Relaxed surfaces of WMo2Ta2O14 (Pmn21)

Miller indices refer to the conventional cell with roughly a = 35.0 Å, b = 3.9 Å, c = 3.8 Å. A slab's termination, or an adsorbate's site, needn't be the most stable one. Unless it was free, the lattice is the bulk crystal's, which may come from another functional.

A (010) slab (12 Mo, 84 O, 12 Ta and 6 W atoms), relaxed in r2SCAN+rVV10:
114
Lattice="3.8612 0 0 0 35.0309 0 0 0 26.7803" pbc="T T F"
O 1.875 17.515 7.25
O 3.733 3.68 7.344
O 1.985 9.984 7.296
O 1.985 25.047 7.296
O 3.733 31.35 7.344
W 1.806 17.515 8.932
Mo 3.638 3.702 9.004
Ta 1.985 10.086 9.008
Ta 1.985 24.945 9.008
Mo 3.638 31.328 9.004
O 1.971 12.032 9.2
O 1.961 15.577 9.19
O 3.859 17.515 9.211
O 1.961 19.453 9.19
O 1.971 22.999 9.2
O 0.016 1.763 9.283
O 1.897 3.7 9.305
O 0.021 5.626 9.274
O 0.053 9.487 9.3
O 0.053 25.544 9.3
O 0.021 29.405 9.274
O 1.897 31.331 9.305
O 0.016 33.268 9.283
O 1.983 7.844 9.367
O 1.983 27.187 9.367
O 3.834 13.8 9.463
O 3.834 21.231 9.463
O 1.909 0 9.633
Mo 1.698 13.815 9.735
Mo 1.698 21.216 9.735
Ta 0.054 7.45 9.767
Ta 0.054 27.581 9.767
W 3.691 0 9.865
O 1.889 17.515 11.243
O 1.985 10.058 11.283
O 1.985 24.972 11.283
O 3.777 3.687 11.365
O 1.843 13.824 11.437
O 1.843 21.207 11.437
O 3.777 31.344 11.365
O 0.056 7.402 11.525
O 0.056 27.629 11.525
O 3.816 0 11.588
W 1.759 17.515 12.973
Mo 3.614 3.697 13.073
Ta 1.982 10.084 13.067
Ta 1.982 24.947 13.067
Mo 3.614 31.333 13.073
O 3.837 17.515 13.179
O 1.887 3.712 13.296
O 0.051 9.577 13.33
O 1.948 11.966 13.333
O 1.938 15.656 13.329
O 1.938 19.375 13.329
O 1.948 23.065 13.333
O 0.051 25.454 13.33
O 1.887 31.319 13.296
O 0.017 5.55 13.447
O 0.017 29.481 13.447
O 0.008 1.859 13.452
O 1.982 7.938 13.451
O 3.817 13.804 13.484
O 3.817 21.227 13.484
O 1.982 27.093 13.451
O 0.008 33.172 13.452
O 1.906 0 13.602
Ta 0.052 7.432 13.713
Mo 1.684 13.818 13.708
Mo 1.684 21.213 13.708
Ta 0.052 27.599 13.713
W 3.689 0 13.807
O 1.885 17.515 15.192
O 3.774 3.691 15.344
O 1.987 10.113 15.255
O 1.987 24.917 15.255
O 3.774 31.34 15.344
O 1.847 13.828 15.415
O 1.847 21.203 15.415
O 3.82 0 15.537
O 0.054 7.457 15.497
O 0.054 27.574 15.497
W 1.761 17.515 16.915
Mo 3.628 3.7 17.045
Ta 1.985 10.066 17.013
Ta 1.985 24.965 17.013
Mo 3.628 31.33 17.045
O 3.839 17.515 17.148
O 1.904 3.716 17.317
O 1.904 31.315 17.317
O 0.052 9.671 17.413
O 0.052 25.36 17.413
O 1.984 8.028 17.48
O 1.951 11.889 17.506
O 3.827 13.815 17.476
O 1.947 15.752 17.498
O 1.947 19.279 17.498
O 3.827 21.215 17.476
O 1.951 23.142 17.506
O 1.984 27.003 17.48
O 1.928 0 17.569
O 0.031 1.938 17.59
O 0.04 5.484 17.58
O 0.04 29.547 17.58
O 0.031 33.093 17.59
W 3.737 0 17.848
Ta 0.055 7.429 17.772
Mo 1.707 13.813 17.777
Mo 1.707 21.218 17.777
Ta 0.055 27.602 17.772
O 1.803 13.835 19.436
O 1.803 21.196 19.436
O 3.805 0 19.531
O 0.055 7.531 19.485
O 0.055 27.5 19.485

A (100) slab (4 Mo, 28 O, 4 Ta and 2 W atoms), relaxed in r2SCAN+rVV10:
38
Lattice="3.8612 0 0 0 3.8973 0 0 0 48.2693" pbc="T T F"
O 1.978 0 7.59
O 0.048 1.955 7.653
Ta 0.044 0.044 7.968
O 0.03 0.017 9.834
O 3.783 1.893 11.686
Mo 3.604 3.609 11.679
O 1.884 3.81 11.684
O 0.014 0.019 13.52
O 1.901 0.124 15.377
W 3.671 0.29 15.377
O 3.816 2.047 15.376
O 0.014 0.018 17.234
O 3.776 1.888 19.064
Mo 3.596 3.604 19.074
O 1.877 3.806 19.084
O 0.026 0.013 20.917
Ta 0.087 0.152 22.803
O 0.109 1.999 22.826
O 2.023 0.021 23.304
O 0.092 3.876 24.965
O 2.04 1.899 25.443
Ta 2.018 3.745 25.466
O 1.957 3.885 27.352
O 3.807 0.091 29.186
Mo 1.666 0.293 29.196
O 1.846 2.009 29.205
O 1.944 3.879 31.035
O 1.885 1.85 32.893
W 1.74 3.607 32.893
O 3.831 3.773 32.892
O 1.945 3.878 34.75
O 3.815 0.088 36.586
Mo 1.673 0.289 36.591
O 1.852 2.004 36.584
O 1.96 3.88 38.435
Ta 1.974 3.853 40.302
O 1.979 1.942 40.616
O 0.047 0 40.68

A (010) slab (20 Mo, 140 O, 20 Ta and 10 W atoms), relaxed in r2SCAN+rVV10 with the first 64 atoms held:
190
Lattice="3.8612 0 0 0 35.0309 0 0 0 34.5749" pbc="T T F"
O 1.894 0 13.512
Ta 0.08 7.426 13.541
O 3.802 13.809 13.485
O 3.802 21.222 13.485
Ta 0.08 27.605 13.541
W 3.665 0 13.676
Mo 1.66 13.818 13.686
Mo 1.66 21.213 13.686
O 1.878 17.515 15.245
O 3.77 3.688 15.276
O 2.03 10.067 15.29
O 2.03 24.964 15.29
O 3.77 31.343 15.276
O 3.809 0 15.433
O 0.099 7.449 15.388
O 1.839 13.828 15.402
O 1.839 21.203 15.402
O 0.099 27.582 15.388
Mo 3.591 3.697 16.992
W 1.734 17.515 17.002
Mo 3.591 31.334 16.992
Ta 2.011 10.089 17.137
Ta 2.011 24.942 17.137
O 1.871 3.707 17.193
O 3.825 17.515 17.166
O 1.871 31.324 17.193
O 0.008 1.857 17.302
O 0.021 5.541 17.298
O 2.015 7.927 17.308
O 0.085 9.588 17.267
O 1.952 11.975 17.277
O 1.939 15.658 17.273
O 1.939 19.373 17.273
O 1.952 23.056 17.277
O 0.085 25.442 17.267
O 2.015 27.104 17.308
O 0.021 29.49 17.298
O 0.008 33.173 17.302
O 1.894 0 17.409
Ta 0.08 7.426 17.438
O 3.802 13.809 17.382
O 3.802 21.222 17.382
Ta 0.08 27.605 17.438
W 3.665 0 17.573
Mo 1.66 13.818 17.583
Mo 1.66 21.213 17.583
O 1.878 17.515 19.142
O 3.77 3.688 19.173
O 2.03 10.067 19.187
O 2.03 24.964 19.187
O 3.77 31.343 19.173
O 3.809 0 19.33
O 0.099 7.449 19.285
O 1.839 13.828 19.299
O 1.839 21.203 19.299
O 0.099 27.582 19.285
Mo 3.591 3.697 20.889
W 1.734 17.515 20.899
Mo 3.591 31.334 20.889
Ta 2.011 10.089 21.034
Ta 2.011 24.942 21.034
O 1.871 3.707 21.09
O 3.825 17.515 21.063
O 1.871 31.324 21.09
O 3.739 3.668 7.272
O 1.879 17.515 7.325
O 3.739 31.363 7.272
O 2.013 10.007 7.38
O 2.013 25.024 7.38
Mo 3.646 3.7 8.932
Mo 3.646 31.331 8.932
W 1.81 17.515 9.008
Ta 2.008 10.106 9.096
Ta 2.008 24.925 9.096
O 0.027 1.755 9.199
O 1.906 3.694 9.233
O 0.038 5.621 9.178
O 1.972 15.577 9.236
O 1.972 19.454 9.236
O 0.038 29.41 9.178
O 1.906 31.337 9.233
O 0.027 33.276 9.199
O 2.008 7.825 9.319
O 0.077 9.486 9.347
O 1.983 12.044 9.253
O 0.004 17.515 9.284
O 1.983 22.987 9.253
O 0.077 25.545 9.347
O 2.008 27.206 9.319
O 3.835 13.805 9.494
O 3.835 21.226 9.494
O 1.913 0 9.56
Ta 0.08 7.442 9.684
Ta 0.08 27.589 9.684
W 3.691 0 9.784
Mo 1.695 13.824 9.771
Mo 1.695 21.207 9.771
O 3.781 3.685 11.299
O 1.892 17.515 11.313
O 3.781 31.346 11.299
O 0.086 7.36 11.444
O 2.017 10.054 11.354
O 2.017 24.977 11.354
O 0.086 27.671 11.444
O 3.818 0 11.511
O 1.841 13.833 11.473
O 1.841 21.197 11.473
Mo 3.614 3.694 13.013
Mo 3.614 31.337 13.013
W 1.752 17.515 13.055
O 1.89 3.702 13.229
Ta 2.007 10.093 13.17
O 3.834 17.515 13.242
Ta 2.007 24.938 13.17
O 1.89 31.328 13.229
O 2.011 7.891 13.349
O 0.079 9.547 13.325
O 0.079 25.484 13.325
O 2.011 27.14 13.349
O 0.013 1.848 13.359
O 0.031 5.541 13.356
O 1.948 11.975 13.351
O 1.937 15.648 13.354
O 1.937 19.382 13.354
O 1.948 23.056 13.351
O 0.031 29.49 13.356
O 0.013 33.182 13.359
O 0.006 1.867 21.221
O 0.017 5.54 21.224
O 0.08 9.624 21.226
O 1.962 11.975 21.218
O 1.944 15.667 21.216
O 1.944 19.364 21.216
O 1.962 23.056 21.218
O 0.08 25.407 21.226
O 0.017 29.491 21.224
O 0.006 33.164 21.221
O 1.904 0 21.333
O 2.01 7.969 21.25
O 3.82 13.813 21.346
O 3.82 21.218 21.346
O 2.01 27.062 21.25
Ta 0.076 7.423 21.405
Ta 0.076 27.608 21.405
W 3.683 0 21.52
Mo 1.683 13.821 21.562
Mo 1.683 21.21 21.562
O 3.771 3.682 23.102
O 2.016 10.156 23.131
O 1.887 17.515 23.064
O 2.016 24.875 23.131
O 3.771 31.349 23.102
O 0.086 7.461 23.221
O 0.086 27.569 23.221
O 3.822 0 23.262
O 1.85 13.831 23.275
O 1.85 21.2 23.275
Mo 3.626 3.691 24.804
W 1.761 17.515 24.791
Mo 3.626 31.339 24.804
Ta 2.01 10.073 24.891
Ta 2.01 24.957 24.891
O 3.843 17.515 25.014
O 1.905 3.71 25.081
O 1.905 31.321 25.081
O 2.008 8.03 25.228
O 2.008 27.001 25.228
O 1.934 0 25.291
O 0.041 1.938 25.339
O 0.052 5.471 25.321
O 0.077 9.69 25.256
O 3.837 13.821 25.342
O 3.837 21.209 25.342
O 0.077 25.341 25.256
O 0.052 29.56 25.321
O 0.041 33.093 25.339
O 1.969 11.894 25.397
O 1.957 15.76 25.375
O 1.957 19.271 25.375
O 1.969 23.136 25.397
Ta 0.077 7.41 25.479
Ta 0.077 27.621 25.479
W 3.741 0 25.567
Mo 1.716 13.815 25.643
Mo 1.716 21.215 25.643
O 3.81 0 27.25
O 0.082 7.508 27.195
O 0.082 27.523 27.195
O 1.808 13.847 27.303
O 1.808 21.184 27.303
